Relaxed point defects in Ag2InGaTe2Se2 (C2)

Each is one defect in a periodic cell, named by the atoms that it adds and removes. Nearby atoms may have rearranged, and its site needn't be the most stable one. Unless it was free, the lattice is the bulk crystal's, which may come from another functional.

One interstitial Ga atom (Ag32Ga17In16Se32Te32, charge +1), relaxed in r2SCAN+rVV10:
129
Lattice="-8.6755 -11.8508 8.7232 8.6755 -11.8508 -8.7232 8.9837 -11.8508 8.8966" pbc="T T T"
In 8.736 -11.855 -4.32
Se 6.587 -13.349 -4.184
Ag 6.652 -20.472 -2.162
Te 8.678 -16.235 -2.221
Ga 6.574 -14.696 -2.155
Te 4.308 -10.236 -2.24
Ga 10.987 -20.633 -2.109
Te 4.418 -16.168 -2.106
Ag 2.171 -3.024 -1.536
Se 2.121 -19.272 -0.151
Se 2.135 -7.421 -0.158
Se 10.957 -19.295 -0.083
Se 6.556 -13.348 -0.129
Ag 4.386 -17.914 0.021
In 8.779 -17.836 0.031
Ag 8.784 -11.968 -0.005
In 4.403 -11.849 0.019
Ag 4.361 -6.038 0.043
Ag 13.242 -17.994 0.114
In 4.513 -23.703 0.177
Se 6.621 -19.302 0.234
Se 2.239 -13.329 0.17
Te -0.027 -22.093 2.135
Te -0.039 -10.247 2.117
Te 8.801 -22.103 2.219
Ag 2.226 -20.494 2.24
Te 4.354 -16.175 2.16
Ga 2.217 -14.674 2.196
Ag -2.19 -14.553 2.207
Ag 6.64 -14.627 2.216
Ag 2.228 -8.665 2.212
Ag 6.653 -26.465 2.307
Ga 11.079 -26.533 2.296
Ag 15.495 -26.409 2.318
Ga 6.68 -20.592 2.302
Ag 11.072 -20.52 2.3
Te 0.068 -16.153 2.256
Te 8.91 -16.196 2.257
Te 4.505 -10.244 2.285
Te 0.076 -4.331 2.286
Te 13.342 -22.097 2.388
Te 4.515 -22.048 2.38
Ga 2.248 -26.601 2.492
Se -2.21 -19.223 4.181
Se 2.185 -13.343 4.232
Se -2.224 -7.446 4.202
Se 11.057 -25.193 4.328
Se 6.675 -19.208 4.301
In 8.825 -11.898 4.278
Se 2.23 -25.183 4.435
Ag 0.071 -17.907 4.384
Ag 8.95 -17.862 4.435
In 4.492 -17.747 4.44
Ag 4.436 -11.991 4.415
In 0.03 -11.851 4.374
Ag 0.049 -6.131 4.367
In 4.504 -5.975 4.448
In 13.325 -29.594 4.514
Ag 4.48 -23.824 4.493
Ag 13.313 -23.838 4.529
In 8.899 -23.707 4.485
In 13.27 -17.75 4.47
Se 6.732 -25.187 4.642
Se 2.337 -19.237 4.594
Se 6.694 -13.368 4.597
Se -2.174 -13.278 4.556
Se 2.331 -7.439 4.589
Se 11.151 -19.273 4.665
Te 0.063 -16.145 6.512
Te 8.878 -28.025 6.606
Te 0.138 -22.042 6.619
Te 4.473 -22.045 6.597
Ga 2.305 -20.598 6.613
Ag -2.133 -20.454 6.556
Te -4.199 -16.18 6.593
Te 8.892 -16.172 6.624
Ga -2.077 -14.658 6.551
Ag 2.343 -14.567 6.61
Te 4.449 -10.276 6.565
Te -4.348 -10.235 6.561
Ga 11.142 -32.398 6.694
Ag 6.615 -32.288 6.669
Te 4.615 -28.083 6.71
Ag 2.302 -26.606 6.665
Ga 6.727 -26.549 6.659
Ag 11.137 -26.428 6.702
Te 8.99 -22.091 6.742
Ga 11.139 -20.615 6.704
Ag 6.751 -20.471 6.66
Te 4.61 -16.152 6.713
Ga 6.752 -14.659 6.671
Te 0.171 -10.274 6.657
Se 2.283 -19.241 8.634
Se -2.072 -13.38 8.635
Se 6.707 -25.21 8.694
Se 6.784 -13.294 8.682
In 4.569 -23.704 8.814
Ag 4.547 -17.91 8.844
In 0.13 -17.749 8.781
Ag 0.184 -11.991 8.806
In 4.591 -11.847 8.85
In 8.961 -29.6 8.884
Se 2.383 -25.147 8.856
Ag 8.955 -23.839 8.873
Se -2.038 -19.224 8.933
In 8.97 -17.78 8.902
Se 6.848 -31.146 9.032
Se 2.437 -13.341 8.988
Se 6.807 -19.258 9.051
Se -6.397 -13.258 9.294
Ga 2.378 -26.581 10.784
Te 0.132 -22.049 10.834
Te 4.547 -28.026 10.909
Ga -2.037 -20.597 10.94
Te -4.29 -16.194 10.937
Ag 2.419 -20.493 10.992
Te 4.556 -16.155 10.968
Ga 6.807 -32.462 11.081
Te 4.648 -22.119 11.102
Ga 6.794 -20.628 11.063
Te 0.261 -16.17 11.06
Se 2.274 -25.333 12.865
Se -2.004 -19.283 12.991
Ag 4.456 -23.826 13.25
Ag 0.239 -17.91 13.196
Se 2.506 -19.259 13.371
Te 0.278 -22.042 15.301
Ga 2.443 -24.184 15.367
Ag 0.348 -23.702 17.516

One interstitial Ga atom (Ag32Ga17In16Se32Te32, charge +2, atomic moments summing to 0.7 μB), relaxed in r2SCAN+rVV10:
129
Lattice="-8.6755 -11.8508 8.7232 8.6755 -11.8508 -8.7232 8.9837 -11.8508 8.8966" pbc="T T T"
In 4.363 -17.698 -4.368
Ag 4.336 -11.979 -4.349
In 8.734 -11.847 -4.323
In 13.177 -17.802 -4.239
Se 6.592 -13.342 -4.177
Te 8.719 -16.18 -2.19
Ag 2.16 -14.563 -2.167
Te 4.315 -10.234 -2.219
Ga 10.987 -20.613 -2.092
Ag 6.701 -20.415 -2.146
Te 4.433 -16.143 -2.083
Ga 6.589 -14.674 -2.138
Se 10.979 -19.271 -0.067
Se 2.132 -19.217 -0.111
Se 6.57 -13.327 -0.113
Se 2.15 -7.428 -0.137
Ag 4.413 -17.875 0.047
In -0.02 -17.693 0.019
Ag 8.814 -11.971 0.018
In 4.408 -11.841 0.04
In 0.006 -5.939 0.022
Ag 13.256 -17.947 0.117
In 8.811 -17.802 0.056
Ag 4.374 -6.045 0.061
In 4.572 -23.733 0.246
In 13.277 -23.69 0.151
Se 6.641 -19.277 0.249
Se 2.249 -13.327 0.201
Te -0.01 -22.089 2.129
Te -0.033 -10.238 2.14
Te 8.812 -22.095 2.232
Ga -2.168 -20.615 2.196
Te 4.371 -16.156 2.192
Ga 2.232 -14.66 2.233
Ag 6.659 -14.612 2.217
Ag -2.175 -14.534 2.227
Ag 2.231 -8.652 2.244
Ag 6.663 -26.467 2.329
Ga 11.091 -26.513 2.329
Ag 15.493 -26.384 2.321
Ga 6.692 -20.593 2.307
Ag 2.228 -20.483 2.262
Ag 11.076 -20.5 2.311
Te 8.918 -16.196 2.321
Te 0.079 -16.135 2.301
Te 4.505 -10.237 2.309
Te 0.06 -4.337 2.296
Ga 2.233 -26.625 2.398
Te 13.344 -22.084 2.407
Te 4.514 -22.04 2.4
Se -2.177 -19.254 4.21
Se -2.223 -7.433 4.226
Se 2.241 -25.159 4.313
Se 6.67 -19.228 4.316
Se 2.183 -13.337 4.272
In 8.744 -11.887 4.288
Se 11.065 -25.178 4.357
Ag 0.084 -17.912 4.406
Ag 4.426 -11.978 4.436
In 0.034 -11.842 4.397
Ag 0.044 -6.101 4.425
Ag 4.507 -23.822 4.516
In 8.906 -23.692 4.506
Ag 8.939 -17.896 4.481
In 13.311 -17.788 4.525
In 4.507 -17.745 4.459
Se 2.352 -19.236 4.613
Se 6.664 -13.388 4.624
Se -2.168 -13.278 4.587
Se 2.329 -7.414 4.611
Se 6.747 -25.182 4.658
Se 11.165 -19.273 4.685
Te 0.048 -16.156 6.534
Te 8.879 -28 6.626
Ag 2.318 -26.474 6.633
Te 0.166 -22.061 6.634
Te 4.474 -22.062 6.625
Ga 2.319 -20.594 6.633
Ag -2.112 -20.483 6.605
Te -4.238 -16.177 6.625
Te 8.877 -16.18 6.646
Ga -2.099 -14.686 6.567
Ag -6.512 -14.63 6.57
Ag 2.316 -14.571 6.641
Te 4.446 -10.269 6.589
Te -4.364 -10.197 6.633
Ga 11.144 -32.269 6.71
Ag 6.58 -32.245 6.721
Te 4.595 -28.028 6.73
Ga 6.727 -26.525 6.685
Ga 11.144 -20.617 6.72
Ag 6.746 -20.479 6.682
Te 4.592 -16.15 6.734
Ga 6.742 -14.681 6.708
Te 0.178 -10.269 6.682
Te 8.992 -22.087 6.767
Se -2.029 -13.389 8.646
Se 6.722 -25.196 8.724
Se 2.291 -19.239 8.653
Se 6.809 -13.272 8.688
Ag -8.571 -11.902 8.659
In 0.139 -17.746 8.81
Ag 0.214 -11.986 8.83
Ag 8.977 -23.833 8.9
In 4.584 -23.698 8.859
Ag 4.555 -17.909 8.862
Se 2.402 -25.161 8.956
Se -2.027 -19.222 8.961
Se -6.325 -13.366 9.042
Se 2.457 -13.34 9.011
Se 6.862 -31.115 9.057
Se 6.814 -19.251 9.068
Ga 2.41 -26.627 10.869
Te 0.135 -22.041 10.858
Te -4.276 -16.195 10.944
Te 4.583 -28.041 10.973
Ga -2.04 -20.594 10.965
Ag 2.421 -20.483 11.006
Te 4.566 -16.139 10.972
Te 4.651 -22.099 11.138
Ga 6.803 -20.62 11.077
Te 0.274 -16.159 11.079
Se 2.28 -25.237 12.962
Se -2.008 -19.285 13.028
Ag 0.212 -17.883 13.221
Ag 4.526 -23.784 13.313
Se 2.506 -19.207 13.367
Te 0.305 -22.03 15.338
Ga 2.455 -23.856 15.439
